Relaxed structures: Pnma YCuS2(100) on C2/c BiVO4(11-1)

4 cells of YCuS2(100) on 3 of BiVO4(11-1), with [02-1] along [3-12]; the film is strained by +1.5% and −2.3% in the plane and +0.2% along its normal. The learned potential PET-MAD placed the film on the substrate, for up to three pairs of terminations. DFT then relaxed up to 6 Å on each side of the interface, with the rest of the substrate held and the rest of the film rigid, and the same atoms of each slab alone.

The interface (24 Bi, 24 Cu, 96 O, 48 S, 24 V and 24 Y atoms), relaxed in r2SCAN+rVV10:
240
Lattice="7.6757 6.3216 0 -7.6774 6.3216 0 0 0 51.2" pbc="T T F"
O -4.268 4.453 6.657
O 0.85 4.453 6.657
O -1.71 10.774 6.657
Bi -2.593 6.333 6.878
Bi 2.524 6.333 6.878
Bi 7.642 6.333 6.878
O -0.629 2.168 7.06
O -3.189 8.49 7.06
O 1.929 8.49 7.06
O -5.845 7.436 7.514
O -0.727 7.436 7.514
O 4.391 7.436 7.514
V -0.108 3.641 7.726
V -2.668 9.962 7.726
V 2.45 9.962 7.726
O -1.535 4.681 8.012
O 3.582 4.681 8.012
O 1.023 11.002 8.012
O -3.68 6.241 8.727
O 1.437 6.241 8.727
O 6.555 6.241 8.727
V -5.091 7.29 9.014
V 0.026 7.29 9.014
V 5.144 7.29 9.014
O 0.704 3.413 9.27
O -1.855 9.735 9.27
O 3.262 9.734 9.27
O -1.863 2.368 9.784
O -4.423 8.69 9.784
O 0.695 8.689 9.784
O -6.276 6.695 10.046
O -1.158 6.695 10.046
O 3.959 6.695 10.046
Bi -2.598 4.568 10.116
Bi 2.519 4.568 10.116
Bi -0.04 10.89 10.116
Bi -0.018 2.014 11.349
Bi -2.578 8.335 11.349
Bi 2.539 8.335 11.349
O -3.87 6.221 11.487
O 1.248 6.221 11.487
O 6.366 6.221 11.487
O -0.72 4.277 11.7
O 4.397 4.277 11.7
O 1.838 10.598 11.7
O -3.279 3.327 12.12
O 1.839 3.327 12.12
O -0.721 9.649 12.12
V -5.115 5.631 12.498
V 0.003 5.631 12.498
V 5.121 5.631 12.498
O -6.386 6.762 12.777
O -1.268 6.762 12.777
O 3.85 6.762 12.777
O -1.285 1.874 13.379
O -3.845 8.196 13.379
O 1.273 8.196 13.379
V -2.556 3.005 13.658
V 2.562 3.005 13.658
V 0.002 9.327 13.658
O -4.392 5.309 14.037
O 0.726 5.309 14.037
O 5.844 5.309 14.037
O -1.833 4.359 14.456
O 3.285 4.359 14.456
O 0.725 10.681 14.456
O 1.291 2.45 14.683
O -1.269 8.772 14.683
O 3.849 8.772 14.683
Bi 0.003 0.347 14.833
Bi -2.557 6.668 14.833
Bi 2.561 6.668 14.833
Bi 0.002 4.034 15.997
Bi -2.558 10.355 15.997
Bi 2.56 10.355 15.997
O -1.286 1.93 16.148
O -3.845 8.252 16.148
O 1.272 8.252 16.148
O -5.84 6.343 16.374
O -0.722 6.343 16.374
O 4.396 6.343 16.374
O -3.281 5.393 16.794
O 1.837 5.393 16.794
O -0.723 11.714 16.794
V -5.116 7.697 17.172
V 0.001 7.697 17.172
V 5.119 7.697 17.172
O 1.29 2.506 17.452
O -1.27 8.828 17.452
O 3.848 8.828 17.452
O -1.287 3.94 18.053
O 3.831 3.94 18.053
O 1.271 10.261 18.053
V -2.558 5.071 18.333
V 2.56 5.071 18.333
V 0 11.393 18.333
O -4.393 7.375 18.711
O 0.724 7.375 18.711
O 5.842 7.375 18.711
O -6.967 6.383 19.148
O 3.281 6.412 19.134
O -1.851 6.394 19.215
O -3.833 4.486 19.336
O -1.344 10.886 19.316
O 1.323 4.495 19.385
Bi 0.108 2.501 19.54
Bi -2.518 8.762 19.525
Bi 2.589 8.798 19.458
Bi 5.171 6.222 20.514
Bi -5.092 6.131 20.678
Bi 0.057 6.129 20.738
O -1.047 4.022 20.826
O 4.386 8.508 20.814
O -0.691 8.468 20.952
O 1.57 10.203 21.042
O 1.807 2.094 21.074
O 3.916 3.996 21.077
O -0.757 1.061 21.526
V -2.531 3.537 21.64
O -3.369 7.556 21.644
V 0.093 9.735 21.855
O -0.92 11.069 21.905
V 2.614 3.344 21.993
O -3.555 4.921 21.997
O 1.886 7.374 22.017
O 1.422 4.555 22.254
O -1.272 6.079 22.662
O -6.291 6.016 22.82
V -0.06 0.623 23.045
O -2.118 2.955 23.089
V -2.711 6.885 23.079
O 0.317 9.338 23.5
O 3.206 2.953 23.562
V 2.197 7.021 23.655
Bi 5.108 4.522 23.831
O 0.436 1.992 23.928
O 3.442 5.896 23.853
Bi -5.006 4.399 23.962
Bi -0.045 4.392 24.108
O -2.103 8.079 24.173
O 6.566 6.346 24.312
O -3.963 6.366 24.3
O 0.706 6.555 24.483
O 2.709 8.336 24.638
Y -0.235 8.349 25.525
Y -4.146 8.154 25.68
S -2.284 3.841 25.771
Y -0.507 1.592 26.053
S 1.442 3.685 26.056
S 1.267 10.614 26.084
S -2.35 10.166 26.204
Y 3.328 8.789 26.803
S -2.369 7.18 27.646
Cu -2.353 4.838 27.816
S -6.176 7.237 27.761
S 1.351 7.237 27.757
S 5.254 7.182 27.825
Cu 1.403 4.875 27.987
Cu 5.259 4.912 28.216
Cu 1.448 11.302 28.259
S -4.277 4.043 29.006
S -0.509 4.041 29.013
S 3.323 4.064 29.041
Cu -4.178 6.424 28.98
Cu -0.525 6.359 29.018
Cu 3.227 6.368 29.029
Cu 7.193 6.423 29.019
S -0.476 10.396 29.098
Y 1.436 2.502 30.131
Y -2.412 8.795 30.11
Y -2.367 2.483 30.201
Y 1.4 8.785 30.18
S -0.485 0.909 31.112
S -4.325 7.231 31.112
S -0.486 7.231 31.112
S 3.352 7.231 31.112
S -2.405 4.07 32.335
S 1.433 4.07 32.335
S -2.406 10.392 32.335
S 1.432 10.392 32.335
Y -4.324 5.63 33.283
Y -0.486 5.63 33.283
Y 3.352 5.63 33.283
Y -0.487 11.951 33.283
Cu -2.404 3.22 34.456
Cu 1.434 3.22 34.456
Cu -2.405 9.542 34.456
Cu 1.433 9.542 34.456
S -6.243 7.18 34.56
S -2.405 7.18 34.56
S 1.433 7.18 34.56
S 5.272 7.18 34.56
S -4.324 4.04 35.598
S -0.486 4.04 35.598
S 3.353 4.04 35.598
S -0.487 10.362 35.598
Cu -0.485 1.678 35.702
Cu -4.324 7.999 35.702
Cu -0.486 7.999 35.702
Cu 3.352 7.999 35.702
Y -6.243 5.59 36.874
Y -2.405 5.59 36.874
Y 1.433 5.59 36.874
Y 5.272 5.59 36.874
S -0.485 0.828 37.823
S -4.324 7.15 37.823
S -0.486 7.15 37.823
S 3.352 7.15 37.823
S -2.404 3.989 39.046
S 1.434 3.989 39.046
S -2.405 10.311 39.046
S 1.433 10.311 39.046
Y -0.484 2.434 39.985
Y -4.324 8.756 39.985
Y -0.485 8.756 39.985
Y 3.353 8.756 39.985
Cu -2.404 4.803 41.187
Cu 1.434 4.803 41.187
Cu 5.272 4.803 41.187
S -6.241 7.152 41.199
S -2.403 7.152 41.199
S 1.435 7.152 41.199
S 5.273 7.152 41.199
Cu 1.433 11.125 41.187
S -4.324 3.976 42.332
S -0.485 3.976 42.332
S 3.353 3.976 42.332
S -0.486 10.298 42.332
Cu -4.316 6.346 42.419
Cu -0.477 6.346 42.419
Cu 3.361 6.346 42.419
Cu 7.199 6.346 42.419
Y -2.402 2.244 43.468
Y 1.436 2.244 43.468
Y -2.403 8.565 43.468
Y 1.435 8.565 43.468
S -0.483 0.866 44.527
S -4.322 7.188 44.527
S -0.483 7.188 44.527
S 3.355 7.188 44.527

The strained slab of Pnma YCuS2(100) alone (24 Cu, 48 S and 24 Y atoms), relaxed in r2SCAN+rVV10:
96
Lattice="7.6757 6.3216 0 -7.6774 6.3216 0 0 0 32" pbc="T T F"
S -2.418 4.044 6.58
S 1.42 4.024 6.57
S -2.42 10.344 6.57
S 1.416 10.348 6.571
Y -0.502 2.671 7.638
Y -4.339 8.984 7.639
Y -0.502 8.982 7.638
Y 3.339 8.999 7.639
Cu -2.417 4.891 8.7
Cu 1.421 4.89 8.681
Cu 5.256 4.89 8.682
S -6.259 7.239 8.741
S -2.42 7.24 8.744
S 1.421 7.239 8.74
S 5.256 7.241 8.737
Cu 1.415 11.21 8.685
S -4.34 4.085 9.911
S -0.497 4.084 9.91
S 3.339 4.083 9.906
Cu -4.341 6.441 9.904
Cu -0.496 6.44 9.904
Cu 3.338 6.439 9.905
Cu 7.173 6.44 9.904
S -0.502 10.404 9.906
Y -2.419 2.46 11.11
Y 1.42 2.46 11.11
Y -2.42 8.782 11.11
Y 1.418 8.781 11.109
S -0.5 0.905 12.05
S -4.339 7.226 12.05
S -0.501 7.226 12.05
S 3.337 7.226 12.05
S -2.42 4.066 13.273
S 1.419 4.066 13.273
S -2.42 10.387 13.273
S 1.418 10.387 13.273
Y -4.339 5.625 14.221
Y -0.5 5.625 14.221
Y 3.338 5.625 14.221
Y -0.501 11.947 14.221
Cu -2.419 3.216 15.394
Cu 1.419 3.216 15.394
Cu -2.42 9.537 15.394
Cu 1.419 9.537 15.394
S -6.258 7.175 15.498
S -2.419 7.175 15.498
S 1.419 7.175 15.498
S 5.257 7.175 15.498
S -4.338 4.036 16.536
S -0.5 4.036 16.536
S 3.338 4.036 16.536
S -0.501 10.357 16.536
Cu -0.499 1.673 16.64
Cu -4.338 7.995 16.64
Cu -0.5 7.995 16.64
Cu 3.338 7.995 16.64
Y -6.257 5.586 17.812
Y -2.419 5.586 17.812
Y 1.419 5.586 17.812
Y 5.257 5.586 17.812
S -0.499 0.824 18.761
S -4.338 7.145 18.761
S -0.5 7.145 18.761
S 3.338 7.145 18.761
S -2.419 3.985 19.983
S 1.42 3.985 19.983
S -2.42 10.306 19.983
S 1.419 10.306 19.983
Y -0.499 2.429 20.923
Y -4.338 8.751 20.923
Y -0.5 8.751 20.923
Y 3.339 8.751 20.923
Cu -2.419 4.798 22.125
Cu 1.42 4.798 22.125
Cu 5.258 4.798 22.125
S -6.256 7.147 22.137
S -2.417 7.147 22.137
S 1.421 7.147 22.137
S 5.259 7.147 22.137
Cu 1.419 11.12 22.125
S -4.338 3.972 23.27
S -0.5 3.972 23.27
S 3.338 3.972 23.27
S -0.501 10.293 23.27
Cu -4.33 6.341 23.357
Cu -0.492 6.341 23.357
Cu 3.346 6.341 23.357
Cu 7.185 6.341 23.357
Y -2.417 2.239 24.405
Y 1.422 2.239 24.405
Y -2.417 8.561 24.405
Y 1.421 8.561 24.405
S -0.497 0.862 25.465
S -4.336 7.183 25.465
S -0.498 7.183 25.465
S 3.34 7.183 25.465
